Relaxed structures: Fm-3m SrO(100) on Pm-3m PbTiO3(100)

5 cells of SrO(100) on 4 of PbTiO3(100), with [031] along [010]; the film is strained by −3.5% and −3.5% in the plane and +2.1% along its normal. The learned potential PET-MAD placed the film on the substrate, for up to three pairs of terminations. DFT then relaxed up to 6 Å on each side of the interface, with the rest of the substrate held and the rest of the film rigid, and the same atoms of each slab alone.

The interface (95 O, 20 Pb, 35 Sr and 20 Ti atoms), relaxed in r2SCAN+rVV10:
170
Lattice="7.8592 0 0 0 7.8592 0 0 0 50.4" pbc="T T F"
Pb 0.438 0.048 7.109
Pb 4.368 0.048 7.109
O 1.829 1.958 7.094
O 5.758 1.958 7.094
Pb 0.438 3.977 7.109
Pb 4.368 3.977 7.109
O 1.829 5.888 7.094
O 5.758 5.888 7.094
O 3.89 1.934 9.015
O 7.82 1.934 9.015
Ti 2.093 1.986 8.968
Ti 6.023 1.986 8.968
O 1.842 3.921 8.977
O 5.772 3.921 8.977
Ti 2.093 5.916 8.968
O 3.89 5.864 9.015
Ti 6.023 5.916 8.968
O 7.82 5.864 9.015
O 1.842 7.851 8.977
O 5.772 7.851 8.977
Pb 0.21 0.032 11.023
Pb 4.139 0.032 11.023
O 1.879 1.951 10.991
O 5.808 1.951 10.991
Pb 0.21 3.962 11.023
Pb 4.139 3.962 11.023
O 1.879 5.88 10.991
O 5.808 5.88 10.991
O 1.965 0 12.951
O 5.894 0 12.951
O 0 1.965 12.951
Ti 1.965 1.965 12.951
O 3.93 1.965 12.951
Ti 5.894 1.965 12.951
O 1.965 3.93 12.951
O 5.894 3.93 12.951
O 0 5.894 12.951
Ti 1.965 5.894 12.951
O 3.93 5.894 12.951
Ti 5.894 5.894 12.951
Pb 0 0 14.916
Pb 3.93 0 14.916
O 1.965 1.965 14.916
O 5.894 1.965 14.916
Pb 0 3.93 14.916
Pb 3.93 3.93 14.916
O 1.965 5.894 14.916
O 5.894 5.894 14.916
O 1.965 0 16.881
O 5.894 0 16.881
O 0 1.965 16.881
Ti 1.965 1.965 16.881
O 3.93 1.965 16.881
Ti 5.894 1.965 16.881
O 1.965 3.93 16.881
O 5.894 3.93 16.881
O 0 5.894 16.881
Ti 1.965 5.894 16.881
O 3.93 5.894 16.881
Ti 5.894 5.894 16.881
Pb 0 0 18.846
Pb 3.93 0 18.846
O 1.965 1.965 18.846
O 5.894 1.965 18.846
Pb 0 3.93 18.846
Pb 3.93 3.93 18.846
O 1.965 5.894 18.846
O 5.894 5.894 18.846
O 1.968 3.956 20.744
O 1.949 0.035 20.773
Ti 1.989 1.88 20.763
Ti 5.956 1.932 20.832
O 3.902 2.038 20.843
O 7.828 2.004 20.786
O 5.872 3.967 20.801
Ti 1.958 5.792 20.752
Ti 5.898 5.817 20.82
O 3.944 5.939 20.81
O 0.006 5.97 20.79
O 5.894 0.051 20.876
O 1.99 5.874 22.728
O 1.842 1.998 22.759
O 5.843 2.149 22.844
Pb 4.019 3.754 22.769
O 5.972 5.964 22.808
Pb 4.129 7.678 22.842
Pb 7.764 7.662 22.755
Pb 7.681 3.78 23.147
Ti 1.819 1.723 24.521
Ti 2.147 5.731 24.497
O 5.786 0.123 24.725
O 3.756 2.041 24.771
O 0.114 5.98 24.777
O 3.98 5.955 24.755
O 2.048 7.783 24.817
O 1.933 3.952 24.919
O 0.016 1.925 24.955
Ti 5.6 2.016 24.992
O 5.936 4.027 24.991
Ti 6.134 6.006 24.986
O 6.266 6.386 26.816
Sr 3.942 7.527 26.765
O 5.298 1.938 26.851
Sr 2.56 3.008 27.307
Sr 7.547 1.227 27.4
Sr 0.922 5.908 27.484
Sr 5.683 4.229 27.586
O 1.927 0.599 27.683
O 3.267 5.264 27.689
O 0.232 3.599 27.797
O 7.277 1.185 30.049
Sr 1.866 0.468 30.095
O 5.722 4.362 30.133
Sr 3.348 5.231 30.119
O 0.941 5.986 30.082
Sr 4.942 1.996 30.224
O 2.659 2.84 30.155
Sr 0.268 3.566 30.179
Sr 6.478 6.729 30.24
O 4.208 7.556 30.323
O 1.803 0.454 32.787
Sr 7.304 1.24 32.787
O 4.947 2.026 32.787
Sr 2.589 2.812 32.787
O 0.231 3.598 32.787
Sr 5.732 4.383 32.787
O 3.375 5.169 32.787
Sr 1.017 5.955 32.787
O 6.518 6.741 32.787
Sr 4.161 7.527 32.787
Sr 1.803 0.454 35.414
O 7.304 1.24 35.414
Sr 4.947 2.026 35.414
O 2.589 2.812 35.414
Sr 0.231 3.598 35.414
O 5.732 4.383 35.414
Sr 3.375 5.169 35.414
O 1.017 5.955 35.414
Sr 6.518 6.741 35.414
O 4.161 7.527 35.414
O 1.803 0.454 38.041
Sr 7.304 1.24 38.041
O 4.947 2.026 38.041
Sr 2.589 2.812 38.041
O 0.231 3.598 38.041
Sr 5.732 4.383 38.041
O 3.375 5.169 38.041
Sr 1.017 5.955 38.041
O 6.518 6.741 38.041
Sr 4.161 7.527 38.041
Sr 1.802 0.453 40.668
O 7.303 1.24 40.66
Sr 4.946 2.025 40.668
O 2.588 2.812 40.66
Sr 0.23 3.597 40.668
O 5.731 4.384 40.66
Sr 3.374 5.169 40.668
O 1.016 5.955 40.66
Sr 6.518 6.741 40.668
O 4.16 7.527 40.66
O 1.802 0.45 43.189
O 4.946 2.021 43.189
O 0.23 3.593 43.189
O 3.374 5.165 43.189
O 6.517 6.737 43.189
Sr 7.304 1.237 43.282
Sr 2.588 2.809 43.282
Sr 5.732 4.381 43.282
Sr 1.016 5.952 43.282
Sr 4.16 7.524 43.282

The strained slab of Fm-3m SrO(100) alone (35 O and 35 Sr atoms), relaxed in r2SCAN+rVV10:
70
Lattice="7.8592 0 0 0 7.8592 0 0 0 28.8" pbc="T T F"
O 1.811 0.428 6.626
Sr 7.312 1.214 6.556
O 4.955 1.999 6.626
Sr 2.597 2.786 6.556
O 0.239 3.571 6.626
Sr 5.741 4.357 6.556
O 3.383 5.143 6.626
Sr 1.025 5.929 6.557
O 6.527 6.715 6.626
Sr 4.169 7.501 6.556
O 7.313 1.214 9.129
O 2.597 2.786 9.129
O 5.741 4.358 9.129
O 1.025 5.93 9.129
O 4.169 7.502 9.129
Sr 1.811 0.429 9.157
Sr 4.955 2 9.157
Sr 0.239 3.572 9.158
Sr 3.383 5.144 9.158
Sr 6.526 6.716 9.158
O 1.812 0.429 11.773
Sr 7.313 1.215 11.773
O 4.955 2.001 11.773
Sr 2.598 2.787 11.773
O 0.24 3.573 11.773
Sr 5.741 4.359 11.773
O 3.384 5.145 11.773
Sr 1.026 5.931 11.773
O 6.527 6.717 11.773
Sr 4.17 7.503 11.773
Sr 1.812 0.429 14.4
O 7.313 1.215 14.4
Sr 4.955 2.001 14.4
O 2.598 2.787 14.4
Sr 0.24 3.573 14.4
O 5.741 4.359 14.4
Sr 3.384 5.145 14.4
O 1.026 5.931 14.4
Sr 6.527 6.717 14.4
O 4.17 7.503 14.4
O 1.812 0.429 17.028
Sr 7.313 1.215 17.028
O 4.955 2.001 17.028
Sr 2.598 2.787 17.028
O 0.24 3.573 17.028
Sr 5.741 4.359 17.028
O 3.384 5.145 17.028
Sr 1.026 5.931 17.028
O 6.527 6.717 17.028
Sr 4.17 7.503 17.028
O 7.312 1.215 19.647
O 2.597 2.787 19.647
O 5.74 4.359 19.647
O 1.025 5.931 19.647
O 4.168 7.503 19.647
Sr 1.811 0.429 19.655
Sr 4.955 2.001 19.655
Sr 0.239 3.573 19.655
Sr 3.383 5.144 19.655
Sr 6.526 6.716 19.655
O 1.811 0.425 22.176
O 4.954 1.997 22.176
O 0.239 3.569 22.176
O 3.382 5.141 22.176
O 6.526 6.712 22.176
Sr 7.312 1.212 22.268
Sr 2.597 2.784 22.268
Sr 5.741 4.356 22.268
Sr 1.025 5.928 22.268
Sr 4.169 7.5 22.268

The interface (95 O, 20 Pb, 35 Sr and 20 Ti atoms), relaxed in r2SCAN+rVV10:
170
Lattice="7.8592 0 0 0 7.8592 0 0 0 50.4" pbc="T T F"
O 2.028 0.051 7.061
O 5.957 0.051 7.061
O 0.057 2.022 7.057
O 3.987 2.022 7.057
O 2.028 3.98 7.061
O 5.957 3.98 7.061
O 0.057 5.951 7.057
O 3.987 5.951 7.057
Ti 1.885 1.895 7.201
Ti 5.815 1.895 7.201
Ti 1.885 5.824 7.201
Ti 5.815 5.824 7.201
Pb 3.807 3.829 8.893
Pb 7.737 3.829 8.893
Pb 3.807 7.758 8.893
Pb 7.737 7.758 8.893
O 2.018 2.011 9.026
O 5.947 2.011 9.026
O 2.018 5.941 9.026
O 5.947 5.941 9.026
O 2.021 0.035 11.026
O 5.951 0.035 11.026
Ti 1.895 1.903 11.046
Ti 5.824 1.903 11.046
O 0.043 2.012 11.024
O 3.972 2.012 11.024
O 2.021 3.965 11.026
O 5.951 3.965 11.026
Ti 1.895 5.833 11.046
Ti 5.824 5.833 11.046
O 0.043 5.941 11.024
O 3.972 5.941 11.024
Pb 0 0 12.966
Pb 3.93 0 12.966
O 1.965 1.965 12.966
O 5.894 1.965 12.966
Pb 0 3.93 12.966
Pb 3.93 3.93 12.966
O 1.965 5.894 12.966
O 5.894 5.894 12.966
O 1.965 0 14.931
O 5.894 0 14.931
O 0 1.965 14.931
Ti 1.965 1.965 14.931
O 3.93 1.965 14.931
Ti 5.894 1.965 14.931
O 1.965 3.93 14.931
O 5.894 3.93 14.931
O 0 5.894 14.931
Ti 1.965 5.894 14.931
O 3.93 5.894 14.931
Ti 5.894 5.894 14.931
Pb 0 0 16.896
Pb 3.93 0 16.896
O 1.965 1.965 16.896
O 5.894 1.965 16.896
Pb 0 3.93 16.896
Pb 3.93 3.93 16.896
O 1.965 5.894 16.896
O 5.894 5.894 16.896
O 1.965 0 18.861
O 5.894 0 18.861
O 0 1.965 18.861
Ti 1.965 1.965 18.861
O 3.93 1.965 18.861
Ti 5.894 1.965 18.861
O 1.965 3.93 18.861
O 5.894 3.93 18.861
O 0 5.894 18.861
Ti 1.965 5.894 18.861
O 3.93 5.894 18.861
Ti 5.894 5.894 18.861
Pb 0.157 0.083 20.794
Pb 4.001 0.071 20.765
O 1.923 1.918 20.812
O 5.879 1.884 20.839
Pb 0.159 4.036 20.799
Pb 3.987 4.035 20.765
O 1.915 5.864 20.822
O 5.804 5.892 20.854
O 3.945 1.619 22.748
O 5.593 3.901 22.709
Ti 5.977 2.096 22.777
O 2.181 3.935 22.772
O 7.788 5.598 22.767
Ti 5.973 5.893 22.819
O 1.629 7.828 22.791
Ti 2.083 2.096 22.86
O 7.852 2.097 22.884
Ti 2.019 5.936 22.931
O 3.876 6.179 22.91
O 6.083 7.807 23.018
Pb 4.216 0.088 24.513
Pb 0.234 0.367 24.553
O 2.131 1.833 24.682
O 5.735 2.083 24.746
O 5.877 5.607 24.798
O 1.651 5.955 24.754
Pb 4.197 3.756 24.932
Pb 7.836 4.405 24.994
O 4.424 3.373 27.433
Sr 6.751 2.43 27.478
O 7.594 4.876 27.476
Sr 5.242 5.785 27.469
Sr 3.571 0.979 27.657
Sr 2.078 4.126 27.663
Sr 0.553 7.24 27.694
O 5.992 0.181 27.779
O 1.24 1.754 27.821
O 2.89 6.483 27.83
Sr 5.994 0.184 30.238
O 3.636 1.009 30.215
O 6.754 2.557 30.209
Sr 4.438 3.347 30.218
O 2.072 4.117 30.195
Sr 7.559 4.882 30.214
O 5.241 5.669 30.224
O 0.498 7.227 30.228
Sr 1.253 1.758 30.262
Sr 2.887 6.478 30.266
O 5.998 0.187 32.855
Sr 3.64 0.973 32.855
O 1.283 1.758 32.855
Sr 6.784 2.545 32.855
O 4.426 3.33 32.855
Sr 2.068 4.116 32.855
O 7.57 4.902 32.855
Sr 5.212 5.688 32.855
O 2.854 6.474 32.855
Sr 0.497 7.26 32.855
Sr 5.998 0.187 35.482
O 3.64 0.973 35.482
Sr 1.283 1.758 35.482
O 6.784 2.545 35.482
Sr 4.426 3.33 35.482
O 2.068 4.116 35.482
Sr 7.57 4.902 35.482
O 5.212 5.688 35.482
Sr 2.854 6.474 35.482
O 0.497 7.26 35.482
O 5.998 0.187 38.109
Sr 3.64 0.973 38.109
O 1.283 1.758 38.109
Sr 6.784 2.545 38.109
O 4.426 3.33 38.109
Sr 2.068 4.116 38.109
O 7.57 4.902 38.109
Sr 5.212 5.688 38.109
O 2.854 6.474 38.109
Sr 0.497 7.26 38.109
Sr 5.997 0.186 40.736
O 3.639 0.973 40.728
Sr 1.282 1.758 40.736
O 6.783 2.545 40.728
Sr 4.425 3.33 40.736
O 2.067 4.116 40.728
Sr 7.569 4.902 40.736
O 5.211 5.688 40.728
Sr 2.854 6.473 40.736
O 0.496 7.26 40.728
O 5.997 0.182 43.257
Sr 3.64 0.97 43.35
O 1.282 1.754 43.257
Sr 6.783 2.542 43.35
O 4.425 3.326 43.257
Sr 2.068 4.114 43.35
O 7.569 4.898 43.257
Sr 5.211 5.685 43.35
O 2.853 6.47 43.257
Sr 0.496 7.257 43.35
